Relaxed structures from a DFT study of O in place of N at the 180° domain wall on (21-30) in wurtzite AlN

They can include metastable forms and reference structures, such as a clean host or a free molecule. Learned potentials proposed many of the starting structures, and made any amorphous part.

The defect with the wall at one place (Al162N161O, charge +1), relaxed in r2SCAN+rVV10:
324
Lattice="14.9181 0 0 0 8.2116 0 -0.0002 2.931 27.5021" pbc="T T T"
N 2.636 0.239 0.37
N 7.609 0.24 0.373
N 12.582 0.239 0.373
Al 4.552 0.252 0.382
Al 9.523 0.252 0.385
Al 14.497 0.251 0.383
N 0.149 1.984 0.711
Al 2.065 1.97 0.718
N 5.121 1.984 0.712
Al 7.037 1.97 0.72
N 10.095 1.984 0.714
Al 12.01 1.97 0.721
N 2.632 5.525 1.393
Al 4.553 5.529 1.406
N 7.605 5.526 1.395
Al 9.525 5.529 1.408
N 12.579 5.526 1.395
Al 14.499 5.528 1.406
N 0.164 7.278 1.709
Al 2.05 7.272 1.704
N 5.135 7.279 1.709
Al 7.022 7.272 1.705
N 10.109 7.278 1.71
Al 11.995 7.271 1.705
N 2.647 2.588 2.387
Al 4.538 2.587 2.386
N 7.619 2.589 2.389
Al 9.51 2.587 2.388
N 12.593 2.588 2.389
Al 14.484 2.587 2.386
N 0.162 4.34 2.727
Al 2.053 4.345 2.723
N 5.133 4.341 2.727
Al 7.025 4.345 2.723
N 10.107 4.341 2.728
Al 11.998 4.345 2.723
N 2.643 7.865 3.4
Al 4.54 7.868 3.408
N 7.615 7.865 3.401
Al 9.512 7.868 3.408
N 12.589 7.865 3.401
Al 14.485 7.867 3.408
N 0.157 1.414 3.742
Al 2.055 1.411 3.744
N 5.129 1.414 3.742
Al 7.027 1.411 3.745
N 10.103 1.414 3.743
Al 12.001 1.411 3.745
N 2.644 4.929 4.418
Al 4.541 4.929 4.423
N 7.616 4.929 4.418
Al 9.513 4.929 4.423
N 12.59 4.929 4.418
Al 14.486 4.929 4.423
N 0.158 6.689 4.755
Al 2.057 6.69 4.755
N 5.13 6.689 4.756
Al 7.029 6.69 4.755
N 10.103 6.689 4.756
Al 12.002 6.689 4.755
N 2.643 1.998 5.438
Al 4.543 1.998 5.439
N 7.616 1.998 5.438
Al 9.515 1.998 5.439
N 12.589 1.998 5.438
Al 14.489 1.998 5.439
N 0.158 3.758 5.775
Al 2.054 3.758 5.771
N 5.13 3.758 5.775
Al 7.027 3.759 5.771
N 10.103 3.758 5.775
Al 12 3.758 5.77
Al 4.541 7.276 6.449
Al 9.514 7.276 6.449
Al 14.487 7.276 6.449
N 2.643 7.273 6.451
N 7.616 7.274 6.451
N 12.589 7.273 6.45
N 0.157 0.822 6.793
Al 2.054 0.82 6.786
N 5.129 0.822 6.793
Al 7.026 0.82 6.786
N 10.102 0.822 6.793
Al 11.999 0.82 6.785
N 2.647 4.346 7.466
Al 4.539 4.342 7.471
N 7.62 4.347 7.466
Al 9.511 4.343 7.47
N 12.593 4.347 7.466
Al 14.485 4.342 7.471
N 0.161 6.099 7.805
Al 2.052 6.1 7.807
N 5.133 6.099 7.806
Al 7.024 6.101 7.807
N 10.106 6.099 7.804
Al 11.997 6.1 7.806
N 2.649 1.409 8.485
Al 4.536 1.416 8.49
N 7.622 1.409 8.484
Al 9.509 1.416 8.489
N 12.595 1.409 8.483
Al 14.482 1.415 8.49
N 0.146 3.162 8.8
Al 2.067 3.159 8.788
N 5.118 3.162 8.799
Al 7.039 3.159 8.787
N 10.092 3.162 8.797
Al 12.012 3.159 8.786
N 2.635 6.704 9.482
Al 4.551 6.717 9.475
N 7.608 6.704 9.48
Al 9.523 6.718 9.473
N 12.582 6.704 9.48
Al 14.497 6.717 9.474
N 0.15 8.448 9.823
Al 2.065 8.436 9.813
N 5.122 8.448 9.823
Al 7.037 8.436 9.811
N 10.096 8.448 9.82
Al 12.01 8.436 9.809
Al 0.25 3.77 10.572
N 2.164 3.758 10.574
Al 5.223 3.77 10.573
N 7.137 3.758 10.572
Al 10.195 3.77 10.57
N 12.11 3.758 10.571
Al 2.737 5.489 10.91
N 4.651 5.502 10.913
Al 7.709 5.489 10.908
N 9.625 5.502 10.91
Al 12.681 5.489 10.906
N 14.597 5.502 10.913
Al 0.248 9.047 11.598
N 2.168 9.043 11.598
Al 5.222 9.047 11.598
N 7.142 9.044 11.594
Al 10.193 9.048 11.594
N 12.115 9.044 11.593
Al 2.753 2.578 11.895
N 4.639 2.586 11.911
Al 7.725 2.579 11.893
N 9.612 2.585 11.907
Al 12.697 2.578 11.891
N 14.584 2.585 11.911
Al 0.267 6.105 12.574
N 2.156 6.107 12.59
Al 5.24 6.107 12.577
N 7.13 6.108 12.586
Al 10.21 6.106 12.573
N 12.102 6.108 12.585
Al 2.752 7.864 12.916
N 4.642 7.86 12.931
Al 7.724 7.864 12.913
N 9.616 7.86 12.925
Al 12.694 7.864 12.91
N 14.587 7.858 12.933
Al 0.266 3.174 13.596
N 2.161 3.172 13.603
Al 5.239 3.175 13.599
N 7.136 3.172 13.599
Al 10.209 3.175 13.594
N 12.108 3.172 13.598
Al 2.754 4.929 13.933
N 4.649 4.934 13.943
Al 7.723 4.93 13.933
N 9.622 4.933 13.938
Al 12.693 4.929 13.929
N 14.592 4.932 13.943
N 2.159 8.447 14.627
Al 5.241 8.45 14.616
N 7.137 8.448 14.619
N 12.11 8.449 14.618
Al 0.265 8.45 14.611
Al 10.21 8.45 14.609
Al 2.752 1.999 14.949
Al 7.724 1.998 14.946
Al 12.693 1.999 14.943
N 4.649 1.998 14.958
N 9.625 1.998 14.953
N 14.593 1.998 14.961
Al 0.271 5.515 15.619
N 2.162 5.517 15.636
Al 5.243 5.518 15.629
N 7.14 5.518 15.634
Al 10.209 5.517 15.622
N 12.11 5.518 15.631
Al 2.758 7.274 15.966
N 4.65 7.277 15.979
Al 7.73 7.277 15.965
N 9.631 7.277 15.971
Al 12.689 7.274 15.956
N 14.591 7.27 15.989
Al 0.266 2.587 16.64
Al 5.244 2.584 16.645
N 7.142 2.585 16.648
Al 10.211 2.584 16.639
N 12.114 2.585 16.648
N 2.159 2.586 16.655
Al 2.759 4.346 16.98
N 4.651 4.345 16.991
Al 7.731 4.344 16.981
N 9.633 4.344 16.986
Al 12.689 4.344 16.973
N 14.591 4.357 16.996
Al 0.281 7.904 17.619
N 2.147 7.856 17.678
Al 5.255 7.864 17.662
N 7.15 7.864 17.665
Al 10.208 7.867 17.656
N 12.13 7.862 17.667
Al 2.76 9.628 18.004
N 4.651 9.62 18.002
Al 7.732 9.625 18
N 9.635 9.624 18.001
Al 12.69 9.633 18.001
N 14.593 9.617 18.013
Al 0.282 4.879 18.668
N 2.148 4.948 18.682
Al 5.255 4.93 18.677
N 7.151 4.932 18.678
Al 10.208 4.925 18.676
N 12.129 4.936 18.679
Al 2.78 6.693 19.018
N 4.66 6.69 19.017
Al 7.737 6.691 19.018
N 9.646 6.691 19.018
Al 12.611 6.692 19.018
O 14.582 6.693 19.018
Al 0.272 10.218 19.699
N 2.162 10.217 19.694
Al 5.247 10.209 19.695
N 7.144 10.21 19.694
Al 10.211 10.21 19.697
N 12.114 10.212 19.694
Al 2.762 3.762 20.038
N 4.653 3.76 20.028
Al 7.732 3.758 20.035
N 9.633 3.758 20.032
Al 12.689 3.756 20.042
N 14.592 3.774 20.031
N 2.147 7.275 20.693
Al 5.254 7.278 20.713
N 7.149 7.277 20.709
Al 10.208 7.279 20.72
N 12.129 7.276 20.706
Al 0.281 7.299 20.768
Al 2.76 9.043 21.049
N 4.651 9.034 21.045
N 9.633 9.037 21.05
N 14.591 9.034 21.034
Al 7.731 9.038 21.053
Al 12.689 9.046 21.056
Al 0.272 4.34 21.737
N 2.163 4.345 21.721
Al 5.244 4.344 21.728
N 7.141 4.345 21.723
Al 10.209 4.342 21.733
N 12.11 4.344 21.725
N 14.591 6.103 22.045
Al 2.758 6.1 22.068
N 4.65 6.106 22.057
Al 7.73 6.103 22.07
N 9.631 6.104 22.064
Al 12.689 6.098 22.077
N 2.16 9.62 22.735
Al 5.24 9.622 22.748
N 7.139 9.622 22.741
N 12.11 9.622 22.742
Al 0.265 9.625 22.754
Al 10.208 9.623 22.754
Al 2.757 3.17 23.081
N 4.65 3.172 23.074
Al 7.726 3.171 23.083
N 9.623 3.172 23.08
Al 12.694 3.171 23.087
N 14.592 3.171 23.073
N 2.159 6.687 23.748
Al 0.264 6.689 23.766
Al 5.24 6.69 23.76
N 7.137 6.686 23.755
Al 10.209 6.69 23.767
N 12.109 6.687 23.756
Al 2.754 8.445 24.097
N 4.648 8.448 24.094
Al 7.725 8.445 24.099
N 9.623 8.447 24.098
Al 12.695 8.445 24.102
N 14.593 8.446 24.09
Al 0.265 3.753 24.783
N 2.156 3.759 24.765
Al 5.239 3.755 24.781
N 7.13 3.76 24.769
Al 10.209 3.755 24.785
N 12.101 3.759 24.77
Al 2.753 5.512 25.118
N 4.643 5.513 25.106
Al 7.725 5.513 25.121
N 9.617 5.512 25.111
Al 12.695 5.512 25.123
N 14.587 5.511 25.103
Al 0.266 9.04 25.802
N 2.152 9.033 25.783
Al 5.24 9.041 25.801
N 7.126 9.034 25.787
Al 10.211 9.041 25.805
N 12.098 9.033 25.787
Al 2.736 10.783 26.098
N 4.655 10.787 26.1
Al 7.708 10.783 26.1
N 9.629 10.786 26.103
Al 12.679 10.783 26.101
N 14.6 10.785 26.099
Al 0.25 6.129 26.786
N 2.164 6.117 26.78
Al 5.223 6.13 26.786
N 7.138 6.117 26.784
Al 10.195 6.13 26.79
N 12.111 6.116 26.785
Al 2.736 7.848 27.122
Al 7.709 7.849 27.124
Al 12.681 7.848 27.125
N 4.65 7.861 27.122
N 9.624 7.861 27.125
N 14.595 7.86 27.121

The defect with the wall at one place (Al162N161O, charge +1), relaxed in r2SCAN+rVV10:
324
Lattice="14.9181 0 0 0 8.2116 0 -0.0002 2.931 27.5021" pbc="T T T"
N 2.647 0.239 0.377
N 7.62 0.24 0.378
N 12.593 0.239 0.38
Al 4.562 0.252 0.377
Al 9.534 0.252 0.38
Al 14.507 0.251 0.379
N 0.16 1.984 0.719
Al 2.075 1.97 0.713
N 5.132 1.984 0.716
Al 7.048 1.971 0.714
N 10.105 1.984 0.72
Al 12.019 1.97 0.716
N 2.642 5.526 1.399
Al 4.563 5.529 1.4
N 7.615 5.526 1.4
Al 9.535 5.529 1.405
N 12.589 5.525 1.405
Al 14.508 5.528 1.404
N 0.172 7.278 1.718
Al 2.059 7.272 1.698
N 5.144 7.279 1.713
Al 7.031 7.272 1.699
N 10.118 7.279 1.717
Al 12.003 7.271 1.701
N 2.655 2.589 2.392
Al 4.547 2.588 2.379
N 7.627 2.589 2.393
Al 9.517 2.588 2.383
N 12.6 2.589 2.396
Al 14.49 2.587 2.381
N 0.17 4.34 2.739
Al 2.062 4.345 2.716
N 5.14 4.341 2.731
Al 7.033 4.346 2.719
N 10.114 4.342 2.737
Al 12.005 4.345 2.723
N 2.649 7.865 3.404
Al 4.547 7.868 3.4
N 7.621 7.865 3.405
Al 9.517 7.868 3.405
N 12.596 7.865 3.41
Al 14.491 7.867 3.402
N 0.164 1.414 3.749
Al 2.063 1.411 3.735
N 5.135 1.415 3.744
Al 7.033 1.412 3.739
N 10.107 1.415 3.75
Al 12.003 1.411 3.74
N 2.647 4.93 4.424
Al 4.546 4.932 4.415
N 7.619 4.93 4.425
Al 9.515 4.931 4.423
N 12.598 4.929 4.433
Al 14.491 4.932 4.418
Al 2.064 6.692 4.749
N 0.163 6.691 4.767
N 5.131 6.691 4.759
Al 7.032 6.691 4.753
N 10.108 6.691 4.764
Al 12.004 6.692 4.755
N 2.647 1.999 5.437
Al 4.547 1.998 5.428
N 7.616 2 5.44
Al 9.514 1.999 5.435
N 12.594 1.999 5.442
Al 14.486 1.997 5.425
N 0.165 3.751 5.795
Al 2.067 3.756 5.763
N 5.125 3.759 5.778
Al 7.027 3.759 5.771
N 10.107 3.759 5.785
Al 11.999 3.756 5.772
Al 4.546 7.277 6.445
Al 14.491 7.28 6.447
N 2.643 7.278 6.454
N 7.615 7.278 6.455
Al 9.512 7.277 6.451
N 12.598 7.279 6.461
N 0.165 0.839 6.802
Al 2.068 0.825 6.779
N 5.123 0.826 6.792
Al 7.026 0.826 6.787
N 10.106 0.826 6.798
Al 11.997 0.827 6.787
Al 14.476 4.386 7.426
N 2.627 4.344 7.473
Al 4.548 4.349 7.462
N 7.607 4.345 7.471
Al 9.502 4.346 7.468
N 12.61 4.338 7.484
N 0.164 6.099 7.819
Al 2.067 6.114 7.808
N 5.122 6.105 7.807
Al 7.024 6.107 7.806
N 10.105 6.101 7.809
Al 11.996 6.109 7.81
N 2.627 1.417 8.485
Al 4.549 1.407 8.482
N 7.606 1.414 8.485
Al 9.501 1.411 8.484
N 12.609 1.43 8.489
Al 14.475 1.36 8.475
O 0.174 3.174 8.826
Al 2.145 3.173 8.824
N 5.11 3.173 8.824
Al 7.019 3.173 8.824
N 10.096 3.172 8.824
Al 11.976 3.174 8.824
N 2.643 6.694 9.501
Al 4.546 6.691 9.503
N 7.612 6.691 9.5
Al 9.51 6.691 9.501
N 12.594 6.698 9.5
Al 14.484 6.699 9.506
Al 2.067 8.449 9.849
N 0.164 8.467 9.838
N 5.123 8.451 9.838
Al 7.025 8.451 9.841
N 10.104 8.453 9.834
Al 11.994 8.455 9.844
N 2.628 3.758 10.513
Al 4.549 3.76 10.526
N 7.607 3.759 10.515
Al 9.502 3.759 10.519
N 12.61 3.756 10.5
Al 14.475 3.78 10.575
N 0.165 5.515 10.841
Al 2.068 5.527 10.862
N 5.123 5.518 10.856
Al 7.025 5.52 10.859
N 10.106 5.515 10.851
Al 11.997 5.524 10.856
N 2.646 9.037 11.532
Al 4.548 9.035 11.539
N 7.615 9.038 11.529
Al 9.512 9.037 11.534
N 12.593 9.038 11.528
Al 14.484 9.034 11.543
N 0.166 2.584 11.851
Al 2.067 2.579 11.883
N 5.126 2.585 11.871
Al 7.027 2.584 11.876
N 10.106 2.587 11.863
Al 11.998 2.582 11.874
N 2.646 6.103 12.549
N 7.618 6.104 12.547
N 12.597 6.102 12.541
Al 4.549 6.105 12.56
Al 9.516 6.103 12.554
Al 14.492 6.106 12.56
N 0.164 7.864 12.879
Al 2.063 7.864 12.893
N 5.133 7.865 12.886
Al 7.031 7.864 12.889
N 10.106 7.865 12.88
Al 12 7.863 12.887
N 2.647 3.168 13.562
Al 4.548 3.171 13.573
N 7.62 3.168 13.561
Al 9.517 3.172 13.566
N 12.598 3.168 13.554
Al 14.492 3.171 13.572
N 0.164 4.927 13.896
Al 2.061 4.927 13.908
N 5.133 4.929 13.905
Al 7.031 4.927 13.905
N 10.108 4.929 13.9
Al 12.003 4.926 13.903
Al 4.548 8.448 14.591
Al 9.518 8.448 14.587
Al 14.491 8.447 14.589
N 2.655 8.452 14.576
N 7.627 8.453 14.575
N 12.601 8.452 14.571
N 0.169 1.992 14.909
Al 2.061 1.993 14.929
N 5.14 1.994 14.917
Al 7.031 1.995 14.927
N 10.114 1.994 14.912
Al 12.003 1.994 14.924
N 2.658 5.515 15.593
Al 4.545 5.522 15.611
N 7.63 5.515 15.593
Al 9.517 5.522 15.607
N 12.604 5.514 15.589
Al 14.49 5.521 15.608
N 0.157 7.267 15.905
Al 2.077 7.264 15.907
N 5.128 7.268 15.909
Al 7.048 7.265 15.906
N 10.101 7.268 15.906
Al 12.02 7.264 15.904
N 2.645 2.598 16.591
Al 4.561 2.611 16.596
N 7.618 2.598 16.59
Al 9.533 2.612 16.592
N 12.592 2.598 16.586
Al 14.507 2.611 16.592
N 0.161 4.342 16.927
Al 2.076 4.33 16.931
N 5.133 4.342 16.931
Al 7.048 4.33 16.93
N 10.106 4.342 16.928
Al 12.02 4.33 16.928
Al 0.259 7.875 17.691
N 2.174 7.863 17.681
Al 5.233 7.876 17.693
N 7.148 7.864 17.681
Al 10.205 7.876 17.69
N 12.121 7.863 17.678
Al 2.746 9.594 18.029
N 4.661 9.607 18.022
Al 7.719 9.595 18.028
N 9.635 9.608 18.02
Al 12.691 9.594 18.026
N 14.607 9.608 18.019
Al 0.257 4.941 18.714
N 2.178 4.938 18.703
Al 5.231 4.941 18.716
N 7.151 4.939 18.703
Al 10.204 4.941 18.714
N 12.124 4.938 18.701
Al 2.761 6.684 19.013
N 4.647 6.691 19.019
Al 7.734 6.684 19.013
N 9.621 6.691 19.017
Al 12.706 6.684 19.012
N 14.593 6.691 19.017
Al 0.273 10.211 19.695
N 2.163 10.213 19.697
Al 5.246 10.211 19.696
N 7.137 10.213 19.697
Al 10.219 10.211 19.694
N 12.11 10.212 19.695
Al 2.758 3.757 20.032
N 4.649 3.753 20.036
Al 7.731 3.758 20.031
N 9.623 3.753 20.035
Al 12.703 3.758 20.031
N 14.595 3.753 20.035
Al 0.271 7.28 20.716
N 2.168 7.278 20.709
Al 5.244 7.28 20.716
N 7.141 7.278 20.709
Al 10.217 7.28 20.716
N 12.113 7.277 20.708
Al 2.756 9.035 21.053
N 4.654 9.038 21.051
Al 7.729 9.036 21.053
N 9.627 9.038 21.051
Al 12.701 9.035 21.052
N 14.599 9.038 21.05
Al 0.27 4.341 21.731
N 2.167 4.342 21.727
Al 5.243 4.342 21.732
N 7.14 4.342 21.727
Al 10.216 4.342 21.731
N 12.113 4.341 21.726
Al 2.754 6.102 22.063
N 4.654 6.102 22.064
Al 7.727 6.102 22.063
N 9.627 6.102 22.064
Al 12.7 6.102 22.063
N 14.599 6.102 22.064
Al 0.268 9.622 22.747
N 2.167 9.622 22.746
Al 5.241 9.622 22.747
N 7.14 9.622 22.746
Al 10.214 9.622 22.747
N 12.113 9.622 22.746
Al 2.756 3.171 23.079
N 4.653 3.171 23.083
Al 7.73 3.171 23.079
N 9.626 3.171 23.083
Al 12.702 3.171 23.079
N 14.599 3.171 23.083
Al 0.269 6.689 23.757
N 2.167 6.686 23.759
Al 5.242 6.689 23.757
N 7.14 6.686 23.759
Al 10.215 6.689 23.757
N 12.113 6.686 23.759
Al 2.757 8.444 24.094
N 4.654 8.446 24.101
Al 7.731 8.444 24.094
N 9.627 8.447 24.102
Al 12.703 8.444 24.095
N 14.599 8.446 24.102
Al 0.271 3.755 24.779
N 2.163 3.759 24.774
Al 5.245 3.755 24.778
N 7.136 3.759 24.774
Al 10.217 3.755 24.779
N 12.109 3.759 24.775
Al 2.759 5.513 25.114
N 4.65 5.512 25.113
Al 7.733 5.513 25.115
N 9.624 5.512 25.114
Al 12.704 5.513 25.116
N 14.595 5.512 25.114
Al 0.274 9.04 25.798
N 2.161 9.033 25.792
Al 5.248 9.04 25.797
N 7.134 9.033 25.792
Al 10.22 9.04 25.798
N 12.107 9.033 25.793
Al 2.744 10.783 26.094
N 4.664 10.786 26.106
Al 7.718 10.783 26.095
N 9.638 10.786 26.108
Al 12.689 10.783 26.096
N 14.61 10.786 26.108
Al 0.259 6.13 26.782
N 2.175 6.116 26.788
Al 5.233 6.13 26.781
N 7.148 6.117 26.788
Al 10.205 6.13 26.783
N 12.121 6.116 26.79
Al 2.746 7.848 27.117
Al 7.719 7.849 27.119
Al 12.691 7.848 27.121
N 4.66 7.861 27.128
N 9.634 7.861 27.131
N 14.606 7.861 27.132

The defect with the wall at one place (Al162N161O, charge +1), relaxed in r2SCAN+rVV10:
324
Lattice="14.9181 0 0 0 8.2116 0 -0.0002 2.931 27.5021" pbc="T T T"
N 2.639 0.239 0.374
N 7.611 0.24 0.375
N 12.585 0.239 0.375
Al 4.553 0.251 0.38
Al 9.526 0.251 0.38
Al 14.5 0.251 0.38
N 0.152 1.983 0.715
Al 2.067 1.97 0.717
N 5.124 1.983 0.715
Al 7.039 1.97 0.717
N 10.097 1.983 0.715
Al 12.013 1.97 0.717
N 2.635 5.526 1.397
Al 4.555 5.528 1.404
N 7.608 5.526 1.397
Al 9.528 5.529 1.404
N 12.581 5.526 1.397
Al 14.502 5.528 1.404
N 0.166 7.278 1.712
Al 2.053 7.272 1.702
N 5.138 7.278 1.712
Al 7.025 7.272 1.701
N 10.111 7.278 1.712
Al 11.998 7.271 1.701
N 2.649 2.588 2.391
Al 4.54 2.587 2.384
N 7.622 2.588 2.39
Al 9.512 2.587 2.384
N 12.595 2.588 2.39
Al 14.486 2.587 2.384
N 0.164 4.34 2.73
Al 2.055 4.345 2.72
N 5.136 4.341 2.73
Al 7.027 4.345 2.72
N 10.109 4.34 2.729
Al 12.001 4.345 2.72
N 2.645 7.865 3.404
Al 4.542 7.867 3.405
N 7.617 7.865 3.403
Al 9.514 7.867 3.404
N 12.591 7.865 3.403
Al 14.488 7.867 3.405
N 0.16 1.413 3.746
Al 2.057 1.411 3.742
N 5.131 1.414 3.745
Al 7.029 1.411 3.741
N 10.105 1.414 3.744
Al 12.002 1.411 3.741
N 2.646 4.929 4.421
Al 4.543 4.929 4.42
N 7.618 4.929 4.42
Al 9.515 4.929 4.419
N 12.592 4.929 4.42
Al 14.488 4.928 4.42
N 0.16 6.689 4.76
Al 2.059 6.689 4.753
N 5.131 6.689 4.759
Al 7.03 6.69 4.752
N 10.105 6.689 4.757
Al 12.004 6.689 4.751
N 2.645 1.998 5.441
Al 4.545 1.998 5.436
N 7.617 1.998 5.439
Al 9.516 1.998 5.434
N 12.592 1.998 5.439
Al 14.49 1.997 5.436
N 0.16 3.758 5.778
Al 2.057 3.758 5.768
N 5.131 3.759 5.778
Al 7.028 3.759 5.767
N 10.105 3.758 5.776
Al 12.001 3.758 5.766
Al 4.543 7.276 6.448
Al 9.514 7.276 6.444
Al 14.489 7.275 6.447
N 2.644 7.273 6.456
N 7.617 7.273 6.452
N 12.592 7.273 6.453
N 0.159 0.821 6.797
Al 2.056 0.82 6.784
N 5.129 0.823 6.796
Al 7.027 0.82 6.783
N 10.104 0.822 6.793
Al 11.999 0.819 6.78
N 2.649 4.347 7.47
Al 4.542 4.342 7.47
N 7.621 4.347 7.467
Al 9.512 4.343 7.465
N 12.595 4.346 7.467
Al 14.486 4.341 7.467
N 0.162 6.098 7.813
Al 2.054 6.101 7.808
N 5.133 6.1 7.81
Al 7.025 6.101 7.805
N 10.108 6.099 7.805
Al 11.997 6.099 7.801
N 2.65 1.409 8.489
Al 4.539 1.416 8.489
N 7.623 1.409 8.485
Al 9.509 1.416 8.484
N 12.597 1.408 8.483
Al 14.482 1.415 8.485
N 0.146 3.161 8.802
Al 2.07 3.159 8.784
N 5.12 3.163 8.803
Al 7.041 3.159 8.785
N 10.092 3.162 8.797
Al 12.01 3.157 8.778
N 2.633 6.704 9.49
Al 4.554 6.719 9.476
N 7.611 6.704 9.481
Al 9.525 6.72 9.468
N 12.583 6.702 9.482
Al 14.494 6.719 9.472
N 0.147 8.448 9.83
Al 2.067 8.438 9.813
N 5.123 8.449 9.825
Al 7.04 8.436 9.81
N 10.1 8.449 9.82
Al 12.01 8.437 9.804
Al 0.254 3.768 10.565
N 2.161 3.759 10.576
Al 5.23 3.771 10.574
N 7.144 3.759 10.572
Al 10.194 3.769 10.566
N 12.112 3.756 10.568
Al 2.746 5.485 10.909
N 4.653 5.502 10.918
Al 7.717 5.49 10.907
N 9.637 5.505 10.908
Al 12.669 5.487 10.899
N 14.587 5.494 10.929
N 2.161 9.048 11.603
Al 5.229 9.048 11.599
N 7.148 9.045 11.594
Al 10.195 9.047 11.592
N 12.122 9.044 11.591
Al 0.246 9.051 11.596
Al 2.759 2.581 11.892
N 4.64 2.587 11.913
Al 7.732 2.579 11.894
N 9.623 2.586 11.907
Al 12.69 2.579 11.885
N 14.581 2.599 11.919
Al 0.281 6.15 12.531
N 2.14 6.101 12.598
Al 5.255 6.108 12.577
N 7.143 6.108 12.586
Al 10.208 6.111 12.573
N 12.12 6.107 12.589
Al 2.758 7.87 12.921
N 4.644 7.857 12.925
Al 7.731 7.867 12.917
N 9.627 7.861 12.925
Al 12.688 7.873 12.919
N 14.584 7.854 12.937
Al 0.28 3.125 13.592
N 2.145 3.191 13.601
Al 5.254 3.175 13.601
N 7.148 3.175 13.597
Al 10.207 3.17 13.6
N 12.127 3.178 13.597
Al 2.778 4.934 13.939
N 4.658 4.934 13.937
Al 7.734 4.932 13.939
N 9.643 4.934 13.938
Al 12.609 4.933 13.938
O 14.58 4.936 13.938
Al 5.245 8.449 14.618
N 7.142 8.449 14.615
Al 10.209 8.45 14.62
Al 0.271 8.458 14.623
N 2.16 8.456 14.615
N 12.111 8.452 14.616
N 4.651 2 14.947
Al 2.759 2.003 14.957
Al 7.728 1.999 14.953
N 9.631 1.999 14.952
Al 12.686 1.998 14.961
N 14.59 2.015 14.951
N 2.145 5.516 15.614
Al 5.252 5.519 15.633
N 7.147 5.518 15.629
Al 10.206 5.519 15.64
N 12.127 5.518 15.627
Al 0.279 5.54 15.688
Al 2.758 7.284 15.97
N 4.649 7.274 15.966
Al 7.729 7.279 15.973
N 9.631 7.277 15.971
Al 12.687 7.287 15.976
N 14.589 7.274 15.955
N 2.162 2.586 16.642
Al 5.243 2.585 16.648
N 7.14 2.585 16.644
N 12.109 2.584 16.646
Al 0.271 2.581 16.657
Al 10.208 2.583 16.654
Al 2.757 4.341 16.988
N 4.649 4.347 16.978
Al 7.728 4.344 16.99
N 9.63 4.345 16.985
Al 12.688 4.339 16.997
N 14.59 4.344 16.966
Al 0.265 7.866 17.672
N 2.159 7.861 17.655
Al 5.241 7.863 17.666
N 7.138 7.863 17.66
Al 10.208 7.864 17.672
N 12.109 7.863 17.662
Al 2.755 9.621 18.005
N 4.65 9.623 17.995
Al 7.724 9.623 18.006
N 9.623 9.623 18.001
Al 12.692 9.622 18.01
N 14.592 9.622 17.994
Al 0.264 4.93 18.687
N 2.159 4.93 18.668
Al 5.239 4.931 18.681
N 7.137 4.93 18.675
Al 10.208 4.931 18.688
N 12.109 4.93 18.676
Al 2.752 6.69 19.02
N 4.648 6.69 19.013
Al 7.724 6.69 19.023
N 9.623 6.69 19.017
Al 12.693 6.69 19.025
N 14.592 6.688 19.009
Al 0.264 10.207 19.7
N 2.16 10.207 19.689
Al 5.237 10.209 19.698
N 7.135 10.209 19.693
Al 10.207 10.209 19.702
N 12.106 10.208 19.694
Al 2.751 3.756 20.034
N 4.647 3.757 20.027
Al 7.722 3.757 20.037
N 9.621 3.757 20.032
Al 12.693 3.756 20.04
N 14.591 3.755 20.024
Al 0.263 7.275 20.715
N 2.16 7.275 20.705
Al 5.236 7.276 20.714
N 7.134 7.276 20.709
Al 10.207 7.276 20.718
N 12.106 7.276 20.709
N 4.647 9.036 21.046
N 9.62 9.036 21.049
N 14.592 9.034 21.045
Al 2.75 9.035 21.052
Al 7.721 9.035 21.054
Al 12.693 9.035 21.056
Al 0.262 4.342 21.729
N 2.159 4.342 21.719
Al 5.235 4.343 21.728
N 7.133 4.343 21.723
Al 10.207 4.343 21.732
N 12.105 4.343 21.724
Al 2.749 6.102 22.067
N 4.646 6.102 22.061
Al 7.721 6.102 22.069
N 9.619 6.102 22.064
Al 12.693 6.102 22.07
N 14.591 6.101 22.06
Al 0.261 9.621 22.748
N 2.16 9.621 22.74
Al 5.234 9.622 22.747
N 7.133 9.622 22.743
N 12.105 9.622 22.743
Al 10.206 9.622 22.75
Al 2.749 3.17 23.079
N 4.646 3.171 23.077
Al 7.722 3.17 23.081
N 9.619 3.171 23.08
Al 12.694 3.17 23.082
N 14.591 3.17 23.076
Al 0.262 6.688 23.759
N 2.159 6.686 23.755
Al 5.235 6.689 23.759
N 7.132 6.686 23.757
Al 10.207 6.689 23.761
N 12.105 6.686 23.758
Al 2.75 8.444 24.095
N 4.646 8.447 24.097
Al 7.722 8.444 24.097
N 9.619 8.446 24.099
Al 12.695 8.444 24.097
N 14.592 8.446 24.097
Al 0.264 3.754 24.779
N 2.155 3.759 24.768
Al 5.236 3.755 24.779
N 7.128 3.759 24.77
Al 10.209 3.755 24.781
N 12.101 3.759 24.771
Al 2.752 5.513 25.117
N 4.642 5.511 25.11
Al 7.724 5.513 25.118
N 9.615 5.511 25.111
Al 12.697 5.512 25.118
N 14.588 5.511 25.11
Al 0.267 9.04 25.799
N 2.153 9.033 25.788
Al 5.239 9.04 25.799
N 7.125 9.033 25.789
Al 10.212 9.04 25.8
N 12.099 9.033 25.789
Al 2.736 10.783 26.096
N 4.656 10.786 26.102
Al 7.708 10.783 26.097
N 9.629 10.786 26.104
Al 12.681 10.783 26.097
N 14.602 10.786 26.102
Al 0.252 6.129 26.784
N 2.167 6.116 26.785
Al 5.224 6.13 26.784
N 7.139 6.117 26.786
Al 10.197 6.13 26.785
N 12.113 6.116 26.786
Al 2.738 7.848 27.12
Al 7.71 7.848 27.121
Al 12.684 7.848 27.121
N 4.652 7.861 27.125
N 9.625 7.86 27.126
N 14.598 7.86 27.125
